Relaxed structures from a DFT study of Ti(OiPr)4 adsorbed on bare β-Ga2O3(010)

They can include metastable forms and reference structures, such as a clean host or a free molecule. Learned potentials proposed many of the starting structures, and made any amorphous part.

A slab (C12Ga72H28O112Ti), relaxed in r2SCAN+rVV10 with the first 60 atoms held:
225
Lattice="14.7104 0 0 -4.4115 14.0154 0 0 0 32" pbc="T T F"
O 10.529 1.025 5.001
O 0.819 1.221 5.014
O 5.479 1.308 5.036
O 12.677 3.371 5.035
O 2.627 3.458 5.014
O 7.628 3.654 5
O -0.749 5.696 5.001
O 4.252 5.893 5.014
O 8.912 5.98 5.036
O 1.399 8.043 5.035
O 6.06 8.13 5.014
O 11.061 8.326 5
O 2.684 10.368 5.001
O 7.685 10.564 5.014
O -2.365 10.651 5.036
O 4.832 12.714 5.035
O 9.493 12.801 5.014
O -0.217 12.998 5
Ga 7.073 2.058 5.366
Ga -0.6 2.213 5.404
Ga 4.045 2.466 5.404
Ga 11.083 2.62 5.366
Ga 10.506 6.73 5.366
Ga 2.833 6.885 5.404
Ga 7.478 7.138 5.404
Ga -0.194 7.292 5.366
Ga -0.771 11.402 5.366
Ga 6.266 11.557 5.404
Ga 10.911 11.809 5.404
Ga 3.239 11.964 5.366
Ga 9.795 0.164 6.471
Ga 1.655 0.593 6.488
Ga 1.79 4.086 6.488
Ga 8.361 4.515 6.47
Ga -1.482 4.836 6.471
Ga 5.088 5.264 6.488
Ga 5.223 8.758 6.488
Ga 11.794 9.187 6.47
Ga 1.95 9.508 6.471
Ga 8.521 9.936 6.488
Ga 8.656 13.43 6.488
Ga 0.517 13.858 6.47
O 8.092 1.125 6.574
O 10.064 3.553 6.574
O 11.525 5.797 6.574
O -1.213 8.225 6.574
O 0.247 10.469 6.574
O 2.22 12.897 6.574
O 3.432 1.175 6.684
O 13.146 1.251 6.723
O 5.011 3.428 6.723
O 0.014 3.504 6.684
O 6.865 5.846 6.684
O 1.868 5.923 6.723
O 8.444 8.1 6.723
O 3.447 8.176 6.684
O 10.298 10.518 6.684
O 5.301 10.595 6.723
O -2.834 12.771 6.723
O 6.88 12.847 6.684
O -0.807 5.801 8.048
O 5.636 1.112 8.142
O 10.489 1.119 8.062
O 0.911 1.198 8.121
O 2.541 3.484 8.111
O 7.665 3.56 8.065
O 12.511 3.565 8.119
O 9.053 5.784 8.131
O 4.343 5.872 8.102
O 5.982 8.133 8.083
O 1.238 8.245 8.106
O 11.095 8.237 8.056
O -2.205 10.47 8.128
O 2.657 10.45 8.055
O 7.765 10.552 8.086
O 9.425 12.811 8.086
O -0.167 12.915 8.082
O 4.689 12.904 8.119
Ga 7.392 1.748 8.199
Ga 4.168 2.463 8.211
Ga 10.755 2.929 8.202
Ga 10.811 6.432 8.185
Ga 2.705 6.88 8.217
Ga 7.615 7.142 8.237
Ga -0.524 7.605 8.198
Ga -0.448 11.107 8.197
Ga 6.139 11.552 8.241
Ga 2.932 12.259 8.174
Ga 13.982 2.202 8.251
Ga -3.648 11.828 8.258
Ga -1.487 4.82 9.531
Ga 11.754 9.222 9.546
Ga 1.965 9.467 9.536
Ga 9.843 0.133 9.555
O 3.454 1.224 9.648
Ga 1.716 4.112 9.634
Ga 8.322 4.532 9.562
Ga 5.119 5.253 9.627
Ga 5.183 8.757 9.59
Ga 8.575 9.936 9.592
Ga 8.646 13.441 9.599
Ga 0.512 13.862 9.601
Ga 1.675 0.607 9.687
O 8.202 1.132 9.71
O 13.289 1.236 9.741
O 4.893 3.432 9.714
O -0.028 3.465 9.656
O 9.952 3.536 9.723
O 11.575 5.804 9.701
O 1.998 5.918 9.676
O 6.874 5.899 9.699
O 3.436 8.092 9.659
O 8.281 8.125 9.728
O -1.313 8.26 9.703
O 0.36 10.519 9.716
O 5.484 10.56 9.732
O 10.328 10.565 9.656
O 6.89 12.792 9.666
O 2.158 12.879 9.688
O -2.982 12.809 9.757
O -0.704 5.811 10.993
O 1.219 8.234 11.044
O 2.874 10.372 11.039
O 10.658 1.093 11.096
Ga 4.098 2.436 11.144
O 12.489 3.527 11.116
O 7.477 3.573 11.094
O 9.066 5.839 11.144
O 10.929 8.273 11.092
O 4.712 12.854 11.072
O 5.671 1.139 11.173
O 2.497 3.538 11.218
O 5.85 8.095 11.215
O 7.884 10.542 11.222
O -2.178 10.56 11.15
Ga 2.957 12.21 11.238
O 9.331 12.806 11.225
O -0.253 12.958 11.168
O 0.94 1.27 11.267
Ga 7.442 1.728 11.311
Ga 13.992 2.239 11.331
Ga 10.729 2.935 11.328
O 4.376 5.797 11.272
Ga 10.862 6.425 11.319
Ga 2.639 6.827 11.253
Ga 7.581 7.181 11.303
Ga -0.539 7.613 11.299
Ga -0.392 11.128 11.327
Ga 6.195 11.513 11.317
Ga -3.622 11.93 11.381
Ga 9.682 0.11 12.389
Ga 8.453 4.534 12.401
Ga 13.169 4.843 12.363
Ga 4.827 9.079 12.384
Ga -2.783 9.241 12.391
Ga 1.86 9.465 12.365
Ga 8.93 9.601 12.407
Ga 8.289 13.756 12.396
O 3.454 1.262 12.509
Ga 5.387 4.95 12.527
Ga 0.74 13.853 12.521
O 1.71 6.068 12.615
O -0.137 3.678 12.711
Ga 1.595 4.298 12.668
O 2.172 12.771 12.722
Ga 1.745 0.524 12.775
O 8.264 1.101 12.804
O 13.28 1.319 12.807
O 4.867 3.264 12.85
O 9.866 3.538 12.803
O 7.003 5.641 12.839
O 11.707 5.778 12.782
O 8.298 8.028 12.786
O -1.379 8.227 12.781
O 3.26 8.3 12.792
O 0.436 10.43 12.781
O 10.494 10.383 12.804
O 5.42 10.658 12.772
O -2.945 12.806 12.835
O 6.715 12.982 12.773
H 3.985 6.181 13.791
Ti 3.847 2.246 14.2
O 4.894 0.489 14.289
O 2.587 3.879 14.274
O 2.073 1.302 14.51
H 0.398 11.754 14.532
H 14.103 1.739 14.811
H 1.948 5.751 14.81
C 4.055 5.764 14.808
H 7.006 4.063 14.873
H 2.582 12.81 14.895
H 4.912 5.104 14.961
H -1.099 12.571 14.999
H 7.261 2.323 15.07
C 2.74 5.062 15.113
H 0.29 3.17 15.288
C -0.066 12.382 15.297
H -3.961 13.389 15.322
H 4.201 6.637 15.449
C 0.704 13.678 15.463
C 0.047 2.151 15.581
C 7.087 3.257 15.607
H 7.162 0.342 15.719
C 1.295 1.311 15.736
O 4.727 2.763 15.665
C 2.182 13.429 15.698
C -3.434 13.898 16.133
H 7.955 3.471 16.232
H -0.073 11.823 16.236
H 4.695 0.243 16.292
H -2.529 13.332 16.352
H 1.955 1.762 16.489
H -0.493 2.177 16.531
C 5.826 3.189 16.457
C 2.552 4.725 16.579
H 1.567 4.287 16.741
H 2.313 12.916 16.655
H 5.575 4.205 16.795
H 3.306 4.033 16.947
H -4.07 13.893 17.02
H 2.607 5.646 17.164
H 6.309 1.319 17.446
C 5.965 2.321 17.695
H 5.009 2.248 18.217
H 6.691 2.773 18.373

A slab (C12Ga72H28O112Ti), relaxed in r2SCAN+rVV10 with the first 60 atoms held:
225
Lattice="14.7104 0 0 -4.4115 14.0154 0 0 0 32" pbc="T T F"
O 10.529 1.025 5.001
O 0.819 1.221 5.014
O 5.479 1.308 5.036
O 12.677 3.371 5.035
O 2.627 3.458 5.014
O 7.628 3.654 5
O -0.749 5.696 5.001
O 4.252 5.893 5.014
O 8.912 5.98 5.036
O 1.399 8.043 5.035
O 6.06 8.13 5.014
O 11.061 8.326 5
O 2.684 10.368 5.001
O 7.685 10.564 5.014
O -2.365 10.651 5.036
O 4.832 12.714 5.035
O 9.493 12.801 5.014
O -0.217 12.998 5
Ga 7.073 2.058 5.366
Ga -0.6 2.213 5.404
Ga 4.045 2.466 5.404
Ga 11.083 2.62 5.366
Ga 10.506 6.73 5.366
Ga 2.833 6.885 5.404
Ga 7.478 7.138 5.404
Ga -0.194 7.292 5.366
Ga -0.771 11.402 5.366
Ga 6.266 11.557 5.404
Ga 10.911 11.809 5.404
Ga 3.239 11.964 5.366
Ga 9.795 0.164 6.471
Ga 1.655 0.593 6.488
Ga 1.79 4.086 6.488
Ga 8.361 4.515 6.47
Ga -1.482 4.836 6.471
Ga 5.088 5.264 6.488
Ga 5.223 8.758 6.488
Ga 11.794 9.187 6.47
Ga 1.95 9.508 6.471
Ga 8.521 9.936 6.488
Ga 8.656 13.43 6.488
Ga 0.517 13.858 6.47
O 8.092 1.125 6.574
O 10.064 3.553 6.574
O 11.525 5.797 6.574
O -1.213 8.225 6.574
O 0.247 10.469 6.574
O 2.22 12.897 6.574
O 3.432 1.175 6.684
O 13.146 1.251 6.723
O 5.011 3.428 6.723
O 0.014 3.504 6.684
O 6.865 5.846 6.684
O 1.868 5.923 6.723
O 8.444 8.1 6.723
O 3.447 8.176 6.684
O 10.298 10.518 6.684
O 5.301 10.595 6.723
O -2.834 12.771 6.723
O 6.88 12.847 6.684
O 7.661 3.549 8.04
O -0.182 12.897 8.043
O 5.614 1.107 8.122
O 10.46 1.129 8.059
O 0.9 1.205 8.119
O 2.555 3.464 8.077
O 12.499 3.553 8.145
O -0.801 5.796 8.054
O 9.078 5.798 8.14
O 4.325 5.881 8.081
O 5.996 8.144 8.09
O 1.255 8.229 8.119
O 11.114 8.219 8.081
O -2.214 10.443 8.13
O 2.653 10.46 8.053
O 7.791 10.547 8.126
O 9.403 12.818 8.103
O 4.667 12.9 8.118
Ga 7.37 1.747 8.183
Ga 4.179 2.472 8.243
Ga 10.734 2.935 8.208
Ga 10.843 6.404 8.211
Ga 2.706 6.876 8.24
Ga -0.505 7.599 8.191
Ga -0.459 11.096 8.183
Ga 6.14 11.537 8.25
Ga -3.676 11.814 8.175
Ga 2.91 12.27 8.196
Ga 13.973 2.197 8.269
Ga 7.627 7.151 8.275
Ga 9.773 0.137 9.533
Ga 8.271 4.543 9.53
Ga -1.43 4.789 9.538
Ga 2.006 9.465 9.533
Ga 0.46 13.874 9.541
O -0.013 3.469 9.61
Ga 1.736 4.083 9.572
Ga 5.129 5.247 9.582
O 6.877 5.865 9.601
Ga 5.226 8.734 9.622
Ga 11.792 9.177 9.574
O -2.895 12.824 9.602
Ga 8.576 13.424 9.629
Ga 1.67 0.644 9.685
O 3.436 1.235 9.69
O 8.138 1.156 9.712
O 4.838 3.442 9.74
O 9.932 3.609 9.709
O 11.641 5.791 9.742
O 2.035 5.886 9.723
O 3.459 8.12 9.67
O -1.289 8.167 9.732
Ga 8.544 9.965 9.7
O 0.341 10.424 9.672
O 10.341 10.573 9.681
O 6.828 12.798 9.654
O 2.094 12.88 9.7
O 13.299 1.204 9.762
O 8.281 8.154 9.78
O 5.493 10.546 9.754
O 10.564 1.138 11.007
Ga -3.611 11.873 11.014
O -0.345 12.867 11.027
O 5.618 1.155 11.129
O 7.47 3.634 11.108
O -0.604 5.669 11.105
O 1.254 8.126 11.087
O 10.987 8.28 11.129
O 2.788 10.428 11.07
O -2.203 10.467 11.127
O 4.591 12.856 11.072
O 2.396 3.427 11.199
O 12.474 3.391 11.191
O 4.442 5.879 11.211
O 9.082 5.969 11.21
O 9.389 12.741 11.161
O 0.912 1.159 11.329
Ga 7.383 1.775 11.321
Ga 4.105 2.478 11.329
Ga 10.655 2.944 11.305
Ga 10.888 6.44 11.339
Ga 2.727 6.781 11.328
Ga -0.505 7.515 11.313
O 5.934 8.126 11.264
O 7.884 10.608 11.311
Ga -0.402 11.045 11.26
Ga 6.121 11.541 11.329
Ga 2.833 12.276 11.317
Ga 13.837 1.962 11.47
Ga 7.736 7.4 11.494
Ga 9.667 0.155 12.323
Ga 1.327 4.343 12.377
Ga 8.462 4.625 12.402
Ga 13.086 4.718 12.404
Ga 5.506 4.944 12.386
Ga 4.862 9.04 12.43
Ga 1.854 9.413 12.354
Ga 0.537 13.867 12.36
Ga -2.723 9.149 12.461
O -3.022 12.597 12.6
O 6.632 12.986 12.614
O 3.508 0.969 12.721
O 0.404 10.367 12.728
Ga 8.437 13.287 12.683
Ga 1.77 0.382 12.777
O 8.231 1.105 12.774
O 4.879 3.367 12.771
O -0.222 3.54 12.833
O 9.848 3.585 12.789
O 7.044 5.781 12.824
O 11.716 5.772 12.8
O 1.929 5.926 12.768
O -1.304 8.142 12.804
O 3.277 8.269 12.771
Ga 8.87 10.052 12.83
O 5.353 10.657 12.796
O 1.945 12.857 12.793
O 13.247 0.988 12.905
O 8.423 8.336 12.914
O 10.746 10.221 13.334
O 8.709 11.725 13.866
H 6.693 11.493 14.288
H 0.243 11.645 14.317
Ti -3.344 11.858 14.403
H 1.575 2.638 14.526
O -3.197 13.979 14.542
O -1.707 11.448 14.833
C 7.607 11.565 14.874
H 3.086 1.84 15.019
H 7.794 9.395 14.983
H 14.04 1.719 15.176
C -0.338 11.593 15.24
H 7.523 13.708 15.192
C 2.074 2.086 15.336
H -0.125 9.464 15.365
H -0.525 13.732 15.469
C 7.82 10.276 15.634
C 1.235 0.868 15.673
C 7.551 12.777 15.767
C -0.179 1.264 16.039
C 0.074 10.34 15.983
C -0.159 12.872 16.033
O 10.629 11.732 16.062
H 2.122 2.76 16.193
H 8.762 10.291 16.177
H 1.144 10.382 16.199
H 0.905 13.022 16.221
H 13.958 0.394 16.344
H 7 10.156 16.347
H 6.634 12.736 16.359
H 8.405 12.8 16.439
H 1.702 0.318 16.498
H -2.851 9.47 16.632
H -0.165 1.977 16.866
H -0.466 10.246 16.928
H -0.68 12.835 16.993
C -3.543 11.393 17.335
H -2.534 11.824 17.397
H 10.294 9.417 17.459
C 11.281 9.882 17.46
H 10.231 13.082 18.307
H -2.93 9.617 18.395
H 9.298 11.578 18.397
C 10.305 12.001 18.427
H 10.734 11.791 19.409

The free adsorbate (C12H28O4Ti), relaxed in r2SCAN+rVV10:
45
C12H28O4Ti
Ti 0.012 0.244 -0.485
C 1.952 -0.383 2.517
C 1.776 0.99 1.889
C 3.009 1.43 1.117
O 0.653 0.982 1.029
H 1.042 -0.685 3.036
H 2.173 -1.118 1.739
H 2.776 -0.38 3.233
H 1.564 1.723 2.679
H 3.225 0.709 0.324
H 2.846 2.407 0.661
H 3.877 1.493 1.776
C -3.861 -0.194 0.745
C -2.436 -0.6 1.077
C -2.334 -2.054 1.507
O -1.623 -0.396 -0.064
H -3.897 0.849 0.429
H -4.246 -0.814 -0.067
H -4.51 -0.317 1.615
H -2.055 0.041 1.886
H -1.298 -2.313 1.732
H -2.938 -2.239 2.397
H -2.687 -2.706 0.706
C 2.611 -2.935 -1.162
C 1.184 -2.513 -0.859
C 0.171 -3.189 -1.766
O 1.091 -1.107 -1.011
H 2.731 -4.012 -1.028
H 2.861 -2.681 -2.194
H 3.311 -2.421 -0.502
H 0.951 -2.769 0.186
H 0.386 -2.947 -2.809
H -0.837 -2.845 -1.53
H 0.207 -4.274 -1.645
C 0.423 3.801 -1.441
C -0.572 2.794 -1.994
C -1.946 2.938 -1.358
O -0.076 1.484 -1.805
H 0.088 4.822 -1.631
H 1.4 3.662 -1.905
H 0.528 3.662 -0.362
H -0.666 2.94 -3.079
H -2.369 3.923 -1.566
H -2.626 2.176 -1.741
H -1.871 2.821 -0.273
